RbAgI2 (P-3m1)

RbAgI2 was derived from RbAgBr2 (P-3m1; itself a randomly generated crystal) by replacing Br by I.

GPAW relaxed the cell in PBE, with GPAW's PBE PAW data sets, plane waves to 500 eV, Gaussian smearing of 0.02 eV. That geometry also served for the hybrid HSE03 (VASP) and rSCAN (VASP). A copy was also relaxed with the machine-learned potential SevenNet-l3i5.

Computing times, on virtual CPUs of a shared server
Method | k-points | One run
PBE (GPAW) | 8×8×4 | 90 s on 2 CPUs
rSCAN (VASP) | 8×8×4 | not given
HSE03 (VASP) | 4×4×2 | not given
SevenNet-l3i5 | n/a | 1 s on 1 CPU
One run is the wall time to compute the 4-atom cell from scratch, at fixed geometry with those k-points, plus any analysis of its bands, orbitals and charges, which differs between methods.

A machine-learned potential finds that this structure, once disturbed, distorts and gains at least 81 meV per atom. Spin-orbit coupling is left out of the properties listed below, though the crystal holds I. The formation energy's elemental references include the I2 molecule.

Property | Method and value
Band gap (eV) | PBE gives 2.15, HSE03 gives 3.08, rSCAN gives 2.67
Formation energy (eV/atom) | PBE gives −0.899, SevenNet-l3i5 gives −0.902
Volume per atom (Å³) | PBE gives 38.76, SevenNet-l3i5 gives 40.04
Harmonic-mean electron mass (m_e) | PBE gives 0.255
Harmonic-mean hole mass (m_e) | PBE gives 1.01
Highest TO phonon at Γ (cm⁻¹) | SevenNet-l3i5 gives 85

In PBE the gap is indirect; the valence edge is mainly I p and Ag d; the conduction edge is mainly Ag s and I s.

At 0 K, local-orbital PBE+D3(BJ) in the program CP2K finds no imaginary vibration at the zone centre, though SevenNet-l3i5 finds it unstable against strain.

The crystal is trigonal, P-3m1 (No. 164), with a = 4.682 Å, c = 8.166 Å. Its sites are I 2d (2/3, 1/3, 0.302); Rb 1a (0, 0, 0); Ag 1b (0, 0, 1/2).